Relaxed surfaces of CaY2O2 (I4/mmm)

Miller indices refer to the conventional cell with roughly a = 3.9 Å, c = 17.1 Å. A slab's termination, or an adsorbate's site, needn't be the most stable one. Unless it was free, the lattice is the bulk crystal's, which may come from another functional.

A (103) slab (5 Ca, 10 O and 10 Y atoms), relaxed in r2SCAN+rVV10:
25
Lattice="3.8978 0 0 -1.9489 10.3763 0 0 0 29.7905" pbc="T T F"
O 1.949 3.613 7.682
Y 0 4.404 8.252
Y 1.949 1.637 8.704
Ca 1.949 8.162 8.664
O 0 2.469 9.265
O 1.949 1.398 10.881
Y 0 2.266 11.512
Ca 1.949 5.951 11.691
Y 0 9.769 11.878
O 0 0.279 12.488
O 0 9.521 14.082
Y 0 0.033 14.697
Ca 1.949 3.788 14.895
Y 0 7.542 15.094
O 1.949 8.43 15.708
O 0 7.296 17.302
Y 1.949 8.182 17.912
Ca 1.949 1.624 18.099
Y 0 5.309 18.278
O 1.949 6.177 18.91
O 0 5.106 20.526
Y 1.949 5.938 21.086
Ca 0 9.789 21.127
Y 0 3.171 21.539
O 1.949 3.962 22.109

A (001) slab (2 Ca, 4 O and 4 Y atoms), relaxed in r2SCAN+rVV10 with the first 4 atoms held:
10
Lattice="3.8978 0 0 0 3.8978 0 0 0 29.2258" pbc="T T F"
Ca 0 0 13.004
Y 1.949 1.949 16.222
O 1.949 0 17.29
O 0 1.949 17.29
Y 0 0 7.763
O 1.949 0 8.745
O 0 1.949 8.745
Y 1.949 1.949 9.89
Y 0 0 18.358
Ca 1.949 1.949 21.379

A (114) slab (6 Ca, 12 O and 12 Y atoms), relaxed in r2SCAN+rVV10 with the first 10 atoms held:
30
Lattice="5.5123 0 0 2.7561 10.1916 0 0 0 28.6275" pbc="T T F"
Y 5.512 6.936 12.286
Ca 5.512 2.738 12.864
Y 2.756 8.732 13.441
O 4.134 7.089 14.023
O 6.89 7.089 14.023
Y 2.756 5.445 14.605
Ca 2.756 1.247 15.182
Y 5.512 7.241 15.759
O 4.134 5.598 16.341
O 6.89 5.598 16.341
Y 5.512 9.744 7.811
Ca 5.512 5.801 8.482
Y 5.512 1.627 9.192
O 4.13 10.14 9.353
O 6.895 10.14 9.353
Y 2.756 8.403 9.998
Ca 2.756 4.176 10.699
Y 2.756 0.07 11.202
O 4.135 8.594 11.702
O 6.889 8.594 11.702
Y 5.512 3.908 16.773
Ca 2.756 9.967 17.799
Y 2.756 5.462 18.075
Y 2.756 2.083 18.273
O 1.366 3.785 18.614
O 4.147 3.785 18.614
O 1.358 0.842 19.393
O 4.154 0.842 19.393
Y 5.512 2.476 19.832
Ca 5.512 9.412 19.904

A (101) slab (4 Ca, 8 O and 8 Y atoms), relaxed in r2SCAN+rVV10:
20
Lattice="3.8978 0 0 -1.9489 8.791 0 0 0 29.076" pbc="T T F"
Y 1.949 2.519 7.768
O 0 3.426 7.808
Ca 1.949 7.942 9.121
O 1.949 3.3 9.753
Y 0 4.311 9.896
Y 1.949 1.849 11.468
O 0 2.937 11.661
Ca 1.949 7.047 12.696
O 1.949 2.448 13.587
Y 0 3.498 13.819
Y 1.949 0.972 15.257
O 0 2.023 15.489
Ca 1.949 6.214 16.38
O 1.949 1.533 17.415
Y 0 2.621 17.608
Y 1.949 0.159 19.18
O 0 1.171 19.323
Ca 1.949 5.319 19.955
O 1.949 1.045 21.268
Y 0 1.951 21.308

A (107) slab (6 Ca, 12 O and 12 Y atoms), relaxed in r2SCAN+rVV10 with the first 13 atoms held:
30
Lattice="3.8978 0 0 -1.9489 16.1119 0 0 0 28.2612" pbc="T T F"
Ca 1.949 9.511 11.798
Y 0 2.848 12.183
O 0 0.63 12.316
O 0 15.092 13.353
Y 0 12.874 13.486
Ca 1.949 6.211 13.871
Y 1.949 15.66 14.257
O 1.949 13.442 14.39
O 0 11.792 15.427
Y 0 9.574 15.56
Ca 1.949 2.911 15.945
Y 1.949 12.36 16.331
O 1.949 10.142 16.464
Ca 0 0.092 7.931
O 1.949 5.655 9.229
Y 1.949 3.436 9.374
Ca 1.949 12.918 9.865
Y 0 6.155 10.055
O 0 3.973 10.232
O 1.949 2.31 11.263
Y 1.949 0.061 11.412
Y 0 6.212 17.539
O 0 8.479 17.536
Ca 0 15.726 17.882
Y 1.949 8.98 18.356
O 1.949 6.784 18.519
O 0 5.112 19.521
Y 0 2.887 19.581
Y 1.949 5.553 20.343
O 1.949 3.379 20.446

A (104) slab (16 Ca, 32 O and 32 Y atoms), relaxed in r2SCAN+rVV10:
80
Lattice="3.8978 0 0 0 46.3472 0 0 0 26.8347" pbc="T T F"
O 1.949 5.761 7.717
O 1.949 29.248 7.781
Ca 0 0.017 8.081
Y 0 6.476 8.376
Y 1.949 27.151 8.375
Y 1.949 3.678 8.492
Y 0 29.927 8.498
O 0 16.104 8.958
O 0 27.775 9.068
O 0 4.434 9.158
Ca 1.949 10.169 9.209
O 0 39.348 9.229
Ca 1.949 33.522 9.367
Y 1.949 16.816 9.62
Y 0 14.008 9.711
Y 1.949 40.057 9.885
Y 0 37.261 9.996
O 1.949 14.765 10.375
O 1.949 26.351 10.418
Ca 0 20.5 10.532
O 1.949 3.153 10.625
O 1.949 38.024 10.675
Ca 0 43.663 10.82
Y 1.949 24.23 11.196
Y 0 27.144 11.243
Y 1.949 1.041 11.384
Y 0 3.94 11.358
O 0 13.486 11.836
O 0 25.017 11.878
Ca 1.949 7.594 11.952
Ca 1.949 30.827 12.032
O 0 1.852 12.103
O 0 36.709 12.117
Y 0 11.371 12.575
Y 1.949 14.269 12.574
Y 0 34.569 12.775
Y 1.949 37.478 12.868
O 1.949 12.174 13.297
Ca 0 17.911 13.257
O 1.949 23.684 13.311
O 1.949 0.51 13.537
O 1.949 35.347 13.524
Ca 0 41.121 13.578
Y 1.949 21.553 13.967
Y 0 24.462 14.06
Y 0 1.313 14.26
Y 1.949 44.762 14.26
O 0 10.832 14.732
O 0 22.322 14.718
Ca 1.949 28.204 14.802
Ca 1.949 5.09 14.882
O 0 34.015 14.957
O 0 45.546 14.999
Y 0 8.744 15.477
Y 1.949 11.643 15.45
Y 0 31.888 15.592
Y 1.949 34.801 15.639
Ca 0 15.368 16.014
O 1.949 9.531 16.21
O 1.949 21.008 16.16
Ca 0 38.532 16.302
O 1.949 32.68 16.417
O 1.949 44.267 16.459
Y 0 21.77 16.839
Y 1.949 18.974 16.95
Y 0 45.023 17.124
Y 1.949 42.215 17.214
Ca 1.949 25.509 17.467
Ca 1.949 2.515 17.626
O 0 19.683 17.606
O 0 8.25 17.677
O 0 31.256 17.767
O 0 42.928 17.877
Y 1.949 9.006 18.343
Y 0 29.104 18.337
Y 0 6.208 18.458
Y 1.949 31.881 18.46
Ca 0 12.667 18.754
O 1.949 6.923 19.118
O 1.949 29.783 19.053

A (104) slab (8 Ca, 16 O and 16 Y atoms), relaxed in r2SCAN+rVV10 with the first 13 atoms held:
40
Lattice="3.8978 0 0 0 23.1736 0 0 0 26.8347" pbc="T T F"
O 0 1.86 11.976
Ca 1.949 7.653 11.976
O 0 13.447 11.976
Y 0 11.346 12.699
Y 1.949 14.236 12.694
O 1.949 0.549 13.417
O 1.949 12.135 13.417
Ca 0 17.929 13.417
Y 0 1.338 14.136
Y 1.949 21.621 14.141
Ca 1.949 5.031 14.859
O 0 10.824 14.859
O 0 22.411 14.859
O 1.949 5.866 7.694
Ca 0 0.088 7.96
Y 1.949 3.766 8.422
Y 0 6.568 8.369
O 0 4.508 9.103
O 0 16.099 9.095
Ca 1.949 10.244 9.258
Y 0 13.999 9.84
Y 1.949 16.81 9.754
O 1.949 3.198 10.542
O 1.949 14.757 10.511
Ca 0 20.492 10.677
Y 1.949 1.068 11.26
Y 0 3.971 11.291
Y 1.949 11.63 15.541
Y 0 8.715 15.555
Ca 0 15.345 16.139
O 1.949 21.096 16.317
O 1.949 9.53 16.358
Y 1.949 19.033 17.049
Y 0 21.845 16.99
Ca 1.949 2.411 17.568
O 0 8.151 17.748
O 0 19.74 17.718
Y 0 6.015 18.373
Y 1.949 8.792 18.424
O 1.949 6.713 19.074

A (105) slab (12 Ca, 24 O and 24 Y atoms), relaxed in r2SCAN+rVV10:
60
Lattice="3.8978 0 0 0 25.9567 0 0 0 30.747" pbc="T T F"
Ca 0 0.076 8.003
O 1.949 5.834 8.347
O 0 18.918 8.378
Y 1.949 3.667 8.846
Y 0 16.777 8.802
Y 0 6.457 9.093
Y 1.949 19.535 9.139
O 1.949 17.347 9.542
O 0 4.33 9.601
Ca 1.949 9.997 10.399
Ca 0 23.006 10.397
O 0 15.797 10.764
O 1.949 2.881 10.895
Y 1.949 0.69 11.392
Y 0 13.621 11.387
Y 0 3.57 11.724
Y 1.949 16.515 11.657
O 1.949 14.349 12.122
O 0 1.406 12.19
Ca 1.949 7.093 12.8
Ca 0 20.05 12.78
O 0 12.916 13.453
O 1.949 25.886 13.47
Y 0 10.73 13.93
Y 1.949 23.71 13.934
Y 0 0.631 14.279
Y 1.949 13.617 14.261
O 1.949 11.448 14.746
O 0 24.416 14.745
Ca 0 17.158 15.338
Ca 1.949 4.218 15.409
O 0 9.928 16.001
O 1.949 22.916 16.001
Y 0 7.759 16.486
Y 1.949 20.745 16.468
Y 1.949 10.646 16.817
Y 0 23.623 16.813
O 1.949 8.459 17.294
O 0 21.447 17.277
Ca 0 14.283 17.947
Ca 1.949 1.325 17.967
O 0 7.027 18.625
O 1.949 19.97 18.557
Y 1.949 17.806 19.023
Y 0 4.86 19.09
Y 1.949 7.755 19.36
Y 0 20.685 19.355
O 0 18.495 19.852
O 1.949 5.578 19.983
Ca 0 11.379 20.348
Ca 1.949 24.326 20.35
O 1.949 17.045 21.146
O 0 4.029 21.205
Y 0 1.841 21.608
Y 1.949 14.919 21.654
Y 1.949 4.598 21.945
Y 0 17.708 21.901
O 1.949 2.458 22.369
O 0 15.542 22.4
Ca 1.949 21.3 22.744

A (107) slab (6 Ca, 12 O and 12 Y atoms), relaxed in r2SCAN+rVV10:
30
Lattice="3.8978 0 0 -1.9489 16.1119 0 0 0 26.7058" pbc="T T F"
O 1.949 2.471 7.774
Y 1.949 0.29 7.857
Ca 1.949 9.527 8.484
Y 0 2.962 8.62
O 0 0.736 8.683
O 0 15.127 9.64
Y 0 12.874 9.865
Ca 1.949 6.157 10.407
Y 1.949 15.683 10.633
O 1.949 13.468 10.717
O 0 11.809 11.772
Y 0 9.57 11.933
Ca 1.949 2.881 12.331
Y 1.949 12.375 12.69
O 1.949 10.158 12.837
O 0 8.475 13.869
Y 0 6.258 14.016
Ca 0 15.752 14.375
Y 1.949 9.063 14.773
O 1.949 6.824 14.934
O 0 5.165 15.988
Y 0 2.95 16.073
Ca 0 12.476 16.299
Y 1.949 5.759 16.841
O 1.949 3.506 17.066
O 0 1.785 18.023
Y 1.949 15.671 18.086
Ca 0 9.106 18.221
Y 1.949 2.231 18.849
O 1.949 0.05 18.932

A (1 1 12) slab (9 Ca, 18 O and 18 Y atoms), relaxed in r2SCAN+rVV10 with the first 20 atoms held:
45
Lattice="5.5123 0 0 2.7561 18.6266 0 0 0 28.9319" pbc="T T F"
Y 2.756 1.515 12.082
Ca 5.512 7.89 12.403
Y 2.756 14.265 12.724
O 4.134 15.98 13.037
O 6.89 15.98 13.037
Y 2.756 17.695 13.351
Ca 2.756 5.443 13.671
Y 5.512 11.818 13.992
O 4.134 13.533 14.306
O 6.89 13.533 14.306
Y 5.512 15.248 14.619
Ca 5.512 2.996 14.94
Y 2.756 9.371 15.261
O 4.134 11.086 15.574
O 6.89 11.086 15.574
Y 2.756 12.801 15.887
Ca 2.756 0.549 16.208
Y 5.512 6.925 16.529
O 1.378 8.639 16.842
O 4.134 8.639 16.842
Y 2.756 3.493 9.168
Y 5.512 6.923 9.197
O 1.347 5.146 9.495
O 4.166 5.146 9.495
Y 5.512 0.643 10.221
O 1.381 2.31 10.386
O 4.131 2.31 10.386
O 1.36 8.037 10.438
O 4.152 8.037 10.438
Y 2.756 6.402 10.698
Ca 2.756 9.712 10.93
Y 5.512 4.012 10.991
Y 5.512 16.714 11.492
O 4.142 18.408 11.681
O 6.883 18.408 11.681
Y 5.512 10.362 17.169
Ca 2.757 16.619 17.282
Y 2.756 4.573 17.441
O 1.385 6.107 18.155
O 4.127 6.107 18.155
Y 2.756 7.949 18.43
Ca 5.512 14.216 18.552
Y 5.512 5.652 19.684
Ca 2.756 11.802 19.784
Ca 5.513 9.254 20.957

A (105) slab (6 Ca, 12 O and 12 Y atoms), relaxed in r2SCAN+rVV10 with the first 12 atoms held:
30
Lattice="3.8978 0 0 -1.9489 12.9783 0 0 0 30.1033" pbc="T T F"
Ca 1.949 4.199 12.155
O 0 9.956 12.799
Y 0 7.788 13.285
Y 1.949 10.661 13.6
O 1.949 8.493 14.086
Ca 1.949 1.272 14.73
O 0 7.03 15.373
Y 0 4.861 15.859
Y 1.949 7.735 16.175
O 1.949 5.566 16.661
Ca 0 11.324 17.304
O 0 4.103 17.948
O 1.949 2.996 7.782
Y 1.949 0.856 8.193
Y 0 3.609 8.557
O 0 1.417 8.936
Ca 1.949 7.105 9.743
O 0 12.868 10.158
Y 0 10.683 10.736
Y 0 0.601 11.051
O 1.949 11.403 11.479
Y 0 1.926 18.396
Y 1.949 4.809 18.745
O 1.949 2.608 19.227
Ca 0 8.454 19.751
O 0 1.138 20.514
Y 1.949 11.996 21.045
Y 1.949 1.81 21.272
O 0 12.622 21.781
Ca 0 5.399 22.13

A (219) slab (9 Ca, 18 O and 18 Y atoms), relaxed in r2SCAN+rVV10:
45
Lattice="8.7157 0 0 -2.6147 11.6195 0 0 0 26.2309" pbc="T T F"
O -1.013 7.739 7.713
Y 0.626 6.47 8.088
Ca 1.769 2.442 8.236
Y -0.048 9.691 8.223
O 1.596 8.287 8.294
O 4.449 9.076 8.912
Y 6.04 7.686 9.094
Ca 6.852 3.582 9.461
Y 5.262 11.004 9.507
O -1.72 9.615 9.585
Y 2.666 8.857 10.114
O 0.887 10.268 10.114
Y 4.344 0.601 10.798
Ca 3.383 4.831 10.767
O 3.485 10.874 10.789
O 6.121 11.378 11.495
Y -0.825 10.015 11.568
Ca -0.099 5.935 11.91
Y 0.867 1.745 12.068
O 2.62 0.358 12.156
O 5.228 0.97 12.795
Y 4.35 11.196 12.827
Ca 5.229 7.061 13.115
O 7.845 1.532 13.436
Y 6.108 2.925 13.404
O 1.738 2.143 14.075
Y 3.491 0.757 14.163
Ca 1.842 8.186 14.321
O 4.338 2.743 14.736
Y 2.568 4.107 14.663
Y 0.014 1.901 15.432
O 6.973 3.247 15.442
Ca -1.64 9.29 15.464
O 0.856 3.853 16.117
Y -0.923 5.264 16.117
O 3.463 4.506 16.646
Y 5.197 3.117 16.724
Ca 3.607 10.539 16.77
Y 4.419 6.435 17.136
O 6.01 5.045 17.319
O 0.148 5.834 17.937
Ca 2.589 0.059 17.995
Y 1.791 4.43 18.008
Y 1.118 7.651 18.142
O 2.756 6.382 18.518

A (1 1 12) slab (18 Ca, 36 O and 36 Y atoms), relaxed in r2SCAN+rVV10:
90
Lattice="5.5123 0 0 0 37.2532 0 0 0 26.7158" pbc="T T F"
Ca 0 0.205 7.915
Y 0 25.284 7.926
Y 2.756 6.701 8.12
O 1.327 26.914 8.36
O 4.186 26.914 8.36
O 1.43 8.34 8.542
O 4.082 8.34 8.542
Y 0 28.401 8.949
Y 2.756 9.827 9.124
Y 2.756 22.633 9.051
Ca 0 16.065 9.23
Ca 2.756 34.83 9.153
Y 0 4.01 9.304
O 1.376 24.296 9.323
O 4.136 24.296 9.323
O 1.378 5.731 9.51
O 4.134 5.731 9.51
Y 2.756 26.084 9.763
Y 0 7.507 9.942
Y 0 19.988 10.375
Ca 0 32.265 10.378
Y 2.756 1.503 10.535
O 1.375 21.738 10.49
O 4.138 21.738 10.49
Ca 2.756 13.564 10.61
O 1.386 3.263 10.815
O 4.126 3.263 10.815
Y 0 23.481 10.904
Y 2.756 4.988 11.131
Ca 2.756 29.808 11.616
Y 2.756 17.554 11.743
Y 0 36.306 11.775
Ca 0 11.202 11.87
O 1.386 19.324 11.912
O 4.126 19.324 11.912
O 1.376 0.786 12.102
O 4.136 0.786 12.102
Y 2.756 21.07 12.162
Y 0 2.505 12.408
Ca 0 27.403 12.711
Ca 2.756 8.863 12.939
Y 2.756 33.836 13.038
Y 0 15.183 13.154
O 1.376 16.929 13.358
O 4.137 16.929 13.358
O 1.376 35.555 13.358
O 4.137 35.555 13.358
Y 0 18.675 13.562
Y 2.756 0.021 13.678
Ca 2.756 24.995 13.776
Ca 0 6.455 14.005
Y 0 31.353 14.308
Y 2.756 12.788 14.554
O 1.376 33.071 14.614
O 4.136 33.071 14.614
O 1.386 14.533 14.803
O 4.126 14.533 14.803
Ca 0 22.656 14.846
Y 0 34.805 14.94
Y 2.756 16.304 14.973
Ca 2.756 4.049 15.1
Y 2.756 28.869 15.585
Y 0 10.376 15.812
O 1.386 30.595 15.901
O 4.126 30.595 15.901
Ca 2.756 20.294 16.106
O 1.375 12.12 16.226
O 4.138 12.12 16.226
Y 2.756 32.355 16.181
Ca 0 1.592 16.337
Y 0 13.87 16.341
Y 0 26.351 16.774
Y 2.756 7.774 16.952
O 1.378 28.127 17.205
O 4.134 28.127 17.205
O 1.376 9.561 17.393
O 4.136 9.561 17.393
Y 0 29.847 17.412
Ca 0 17.793 17.486
Y 2.756 24.031 17.592
Ca 2.756 36.281 17.563
Y 2.756 11.224 17.665
Y 0 5.456 17.767
O 1.43 25.517 18.174
O 4.082 25.517 18.174
O 1.327 6.944 18.355
O 4.186 6.944 18.355
Y 2.756 27.157 18.596
Y 0 8.573 18.79
Ca 0 33.652 18.801

A (2 1 13) slab (15 Ca, 30 O and 30 Y atoms), relaxed in r2SCAN+rVV10:
75
Lattice="8.7157 0 0 -0.8716 14.2078 0 0 0 30.5499" pbc="T T F"
O 0.736 10.764 7.727
Y 1.736 12.73 7.858
O 3.35 11.376 8.221
Ca 7.15 4.205 8.271
Y 2.358 9.553 8.33
O 6.171 12.313 8.699
Y 7.821 0.112 8.935
Ca 3.231 5.531 9.096
Y 7.793 11.003 9.099
O 0.024 13.028 9.142
O 2.642 13.734 9.569
Y 4.39 12.297 9.924
Y 4.389 1.554 9.953
O 6.09 0.187 10.246
Ca -0.023 7.135 10.352
O 0.012 0.855 10.787
Y 0.858 2.92 11.046
Ca 5.104 8.337 11.131
Y 0.922 13.747 11.064
O 2.63 1.576 11.28
O 5.236 2.257 11.849
Y 6.099 4.308 12.066
Y 6.969 0.905 12.178
Ca 1.742 9.883 12.188
O 7.835 2.939 12.402
O 1.739 3.627 12.935
Y 2.608 5.675 13.11
Ca 6.948 11.095 13.118
Y 3.493 2.297 13.231
O 4.354 4.334 13.445
O 6.967 5.041 13.973
Y 7.835 7.082 14.177
Ca 3.51 12.551 14.222
Y -0.01 3.698 14.31
O 0.867 5.736 14.491
O 3.488 6.458 14.993
Y 4.367 8.491 15.208
Y 5.221 5.103 15.342
Ca 0 13.901 15.275
O 6.099 7.137 15.557
O 0.005 7.859 16.058
Y 0.882 9.896 16.24
Ca 6.078 1.043 16.328
Y 1.752 6.513 16.373
O 2.62 8.553 16.577
O 5.233 9.261 17.105
Y 6.094 11.297 17.319
Ca 2.64 2.5 17.432
Y 6.979 7.919 17.439
O 7.848 9.967 17.615
O 1.752 10.656 18.148
Ca 7.846 3.711 18.362
Y 2.618 12.69 18.372
Y 3.489 9.286 18.484
O 4.351 11.337 18.701
O 6.958 12.018 19.27
Ca 4.483 5.258 19.419
Y 0.013 10.675 19.504
Y 7.793 14.055 19.486
O 0.859 12.739 19.763
Ca 0.895 6.459 20.198
O 3.498 13.407 20.304
Y 5.197 1.297 20.626
Y 5.198 12.041 20.597
O 6.074 14.068 20.981
O 0.848 0.566 21.408
Y 1.794 2.591 21.451
Ca 6.356 8.064 21.454
Y 1.766 13.482 21.615
O 3.416 1.281 21.851
Y 7.229 4.041 22.22
O 6.237 2.218 22.329
Ca 2.438 9.389 22.279
Y 7.852 0.865 22.692
O 0.135 2.83 22.822

A (114) slab (12 Ca, 24 O and 24 Y atoms), relaxed in r2SCAN+rVV10 with the first 24 atoms held:
60
Lattice="10.5577 0 0 -2.878 10.6423 0 0 0 29.2093" pbc="T T F"
O 0.962 1.688 12.286
O 0.242 4.348 12.286
O -0.477 7.009 12.286
O -1.197 9.669 12.286
Y 9.574 2.589 12.868
Y 8.135 7.91 12.868
Ca 5.521 1.493 13.446
Ca 4.082 6.814 13.446
Y 1.469 0.397 14.023
Y 0.03 5.718 14.023
O 10.081 1.299 14.605
O 9.361 3.959 14.605
O 8.642 6.62 14.605
O 7.922 9.28 14.605
Y 7.415 4.86 15.186
Y 5.976 10.182 15.186
Ca 3.363 3.765 15.764
Ca 1.924 9.086 15.764
Y -0.69 2.669 16.341
Y -2.129 7.99 16.341
O 8.642 0.909 16.923
O 7.922 3.57 16.923
O 7.203 6.231 16.923
O 6.483 8.891 16.923
Y 0.299 8.63 8.377
Y 3.765 3.877 8.93
Ca 6.699 7.146 9.094
Ca 7.881 2.431 9.151
O 4.912 5.731 9.345
O 5.668 2.838 9.359
Y 3.132 6.844 9.945
O 0.953 7.428 9.928
O 0.246 10.017 9.918
Y 4.698 0.986 9.968
O 2.819 2.134 10.051
O 2.087 4.908 10.058
Y 1.292 0.425 10.571
Y -0.131 5.6 10.559
Ca 6.083 4.508 11.154
Ca 4.859 9.873 11.462
Y 2.249 3.467 11.828
Y 0.764 8.768 11.817
Y 6.635 1.791 17.382
Y 5.242 7.132 17.392
Ca 1.147 6.027 17.747
Ca 2.801 0.75 18.055
Y 7.592 4.833 18.638
Y 6.137 10.3 18.651
O 6.797 0.35 19.151
O 6.065 3.123 19.158
Y 4.186 4.272 19.241
O 5.76 5.882 19.292
O 5.053 8.472 19.281
Y 2.874 9.056 19.264
O 3.216 2.419 19.85
O 1.093 10.169 19.864
Ca 1.002 2.827 20.058
Ca -0.693 8.754 20.115
Y 5.118 1.38 20.279
Y 5.707 7.27 20.832

A (2 1 11) slab (18 Ca, 36 O and 36 Y atoms), relaxed in r2SCAN+rVV10:
90
Lattice="13.1238 0 0 -3.4729 17.0819 0 0 0 25.7569" pbc="T T F"
O 5.241 7.405 7.981
O 3.497 16.008 8.046
Ca 9.622 16.743 7.972
Y 7.355 6.838 8.217
Y 5.635 15.425 8.378
O 6.355 4.968 8.486
Y 4.364 5.565 8.545
Y 2.589 14.17 8.517
O 4.568 13.555 8.58
Ca -1.179 12.583 9.022
O 7.79 2.373 9.066
Ca 0.796 3.558 9.145
O 6.003 10.94 9.08
Y 6.735 0.566 9.422
Y 5.042 9.067 9.357
Y 8.104 10.611 9.449
Y 9.882 1.938 9.49
O 7.229 8.568 9.509
O 8.839 -0.001 9.748
O 8.429 6.125 9.985
Ca 1.131 7.411 10.058
Y 7.347 4.119 10.246
O 6.544 14.66 10.218
Y 5.513 12.642 10.327
Ca -0.464 16.181 10.366
Y 10.534 5.64 10.6
Y 8.693 14.229 10.673
O 9.523 3.699 10.762
O 7.713 12.251 10.813
Ca 1.765 11.074 11.244
O 8.907 9.803 11.329
O 10.603 1.236 11.444
Ca 3.689 2.73 11.547
Y 7.955 7.784 11.472
Y 6.136 16.324 11.683
Y 11.067 9.4 11.753
Y 12.761 0.798 11.858
O 10.099 7.381 11.887
O 8.278 15.898 12.057
Ca 4.051 6.437 12.272
Ca 2.309 14.625 12.376
O 11.212 4.939 12.564
O 9.445 13.476 12.619
Y 10.185 2.97 12.777
Y 8.467 11.476 12.764
Y 0.234 4.484 12.98
Y -1.521 13.061 12.993
O 10.624 11.06 13.137
O 12.331 2.516 13.193
Ca 4.636 9.912 13.381
Ca 6.367 1.017 13.485
O -1.332 8.638 13.7
O 0.32 0.073 13.87
Y 10.782 6.657 13.899
Y 9.003 15.137 14.004
Y 0.81 8.213 14.074
Ca 6.729 4.725 14.21
O -0.184 6.219 14.313
Y -1.009 16.753 14.285
O -1.961 14.733 14.428
Ca 5.18 13.462 14.513
O -0.767 12.286 14.943
O 0.896 3.756 14.995
Y -1.747 10.307 15.084
Y -0.116 1.815 15.157
Ca 7.409 8.356 15.391
Y 1.433 11.894 15.43
Y 3.071 3.335 15.511
O 0.402 9.876 15.539
Ca 9.287 0.043 15.699
O 1.99 1.33 15.772
O 1.579 7.456 16.009
O -0.283 15.968 16.248
Y 0.537 5.517 16.267
Y 3.684 6.889 16.335
Y -1.159 13.925 16.308
Y 1.904 15.47 16.4
Ca 9.623 3.897 16.612
O 2.629 5.082 16.691
Ca 8.124 11.954 16.735
O 0.943 13.597 16.677
Y 6.055 1.89 17.212
Y 4.356 10.367 17.24
O 2.378 10.981 17.177
O 4.064 2.487 17.27
Y 1.311 9.112 17.379
Y 3.064 0.617 17.539
O 3.449 8.528 17.711
O 5.178 0.049 17.776
Ca 10.448 7.794 17.785

A (113) slab (9 Ca, 18 O and 18 Y atoms), relaxed in r2SCAN+rVV10 with the first 15 atoms held:
45
Lattice="5.5123 0 0 2.7561 19.0342 0 0 0 26.0076" pbc="T T F"
Y 2.756 12.543 11.374
Ca 5.512 6.524 11.531
Y 2.756 0.505 11.688
O 4.134 10.983 12.151
O 6.89 10.983 12.151
Y 5.512 2.428 12.615
Ca 5.512 15.442 12.772
Y 2.756 9.423 12.929
O 1.378 0.867 13.393
O 4.134 0.867 13.393
Y 5.512 11.346 13.856
Ca 2.756 5.327 14.013
Y 2.756 18.342 14.17
O 4.134 9.786 14.634
O 6.89 9.786 14.634
Y 5.512 4.859 7.997
Y 2.756 11.568 8.106
Ca 5.512 17.61 8.225
O 1.319 3.364 8.454
O 4.193 3.364 8.454
Y 5.512 1.78 9.21
Ca 2.756 7.776 9.243
Y 5.512 13.828 9.248
O 4.138 12.168 9.579
O 6.886 12.168 9.579
Y 2.756 3.641 10.044
Y 5.512 10.548 10.481
Ca 2.756 16.516 10.543
O 1.38 2.065 10.907
O 4.132 2.065 10.907
Y 2.756 1.014 15.131
Y 5.512 8.203 15.489
Ca 2.756 14.365 15.575
Y 5.512 16.701 15.783
O 4.13 18.432 15.95
O 6.895 18.432 15.95
Ca 5.512 4.158 16.242
Y 2.756 10.073 16.346
O 4.113 15.611 17.039
O 6.912 15.611 17.039
O 1.439 8.496 17.08
O 4.074 8.496 17.08
Y 2.756 17.274 17.321
Y 2.756 6.993 17.54
Ca 5.512 14.067 17.763

A (318) slab (10 Ca, 20 O and 20 Y atoms), relaxed in r2SCAN+rVV10:
50
Lattice="10.5577 0 0 -4.317 11.5451 0 0 0 25.9887" pbc="T T F"
O 3.265 2.99 7.649
Y 3.832 4.976 7.915
Ca 7.598 3.964 8.616
Y 1.272 3.08 8.72
O 1.926 5.147 8.654
O -0.489 10.957 8.729
Y 4.354 1.497 8.781
Ca 8.373 0.365 9.515
O 2.39 1.523 9.782
O 0.216 7.43 9.801
Y 0.678 9.499 9.819
Y -2.417 10.926 9.832
Ca 4.868 8.168 10.447
Y 1.447 5.882 10.659
O 0.98 3.664 10.802
Y -1.667 7.226 10.882
O -1.249 9.416 10.879
Ca 5.484 4.552 11.493
Y 2.187 2.155 11.92
Y -0.968 3.599 11.912
O -0.43 5.75 11.931
O -2.619 11.53 11.933
Ca 6.2 0.967 12.523
O 0.245 2.082 12.98
O -1.918 7.819 13.009
Y -1.413 9.999 13.016
Y 5.979 11.448 12.973
Ca 2.684 8.935 13.466
O -1.244 4.152 14.057
Y -0.706 6.302 14.077
Y 6.696 7.747 14.069
O -3.372 9.916 14.056
Ca 3.4 5.349 14.496
O 10.133 0.485 15.109
Y -0.006 2.676 15.107
O 7.904 6.238 15.187
Y 7.437 4.02 15.33
Ca 4.016 1.733 15.542
Y 8.206 0.402 16.17
O 8.668 2.472 16.188
O 6.494 8.378 16.206
Y -3.574 10.52 16.157
Ca 0.511 9.536 16.473
Y 4.53 8.404 17.207
O 6.958 4.754 17.334
Y 7.611 6.821 17.269
O 5.056 10.489 17.26
Ca 1.286 5.938 17.373
Y 5.051 4.925 18.074
O 5.619 6.911 18.339

A (1 1 10) slab (8 Ca, 16 O and 16 Y atoms), relaxed in r2SCAN+rVV10:
40
Lattice="5.5123 0 0 0 16.2293 0 0 0 25.8475" pbc="T T F"
Y 0 6.474 7.668
O 1.326 8.144 7.946
O 4.186 8.144 7.946
Ca 2.756 16.13 8.1
Y 0 9.674 8.404
Y 2.756 3.888 9.08
O 1.379 5.622 9.135
O 4.134 5.622 9.135
Y 2.756 7.431 9.41
Ca 0 13.596 9.563
Y 0 1.504 10.54
O 1.37 3.282 10.653
O 4.143 3.282 10.653
Y 0 5.03 10.815
Ca 2.756 11.285 10.99
Y 2.756 15.416 12.026
O 1.378 0.939 12.168
O 4.134 0.939 12.168
Y 2.756 2.679 12.315
Ca 0 9.017 12.274
Y 0 13.092 13.532
Ca 2.756 6.754 13.573
O 1.378 14.832 13.679
O 4.134 14.832 13.679
Y 0 0.355 13.821
Ca 0 4.486 14.858
Y 2.756 10.741 15.032
O 1.386 12.489 15.194
O 4.126 12.489 15.194
Y 2.756 14.267 15.308
Ca 2.756 2.175 16.285
Y 0 8.34 16.438
O 1.377 10.149 16.713
O 4.135 10.149 16.713
Y 0 11.883 16.767
Y 2.756 6.097 17.444
Ca 0 15.87 17.748
O 1.43 7.627 17.902
O 4.082 7.627 17.902
Y 2.756 9.297 18.18
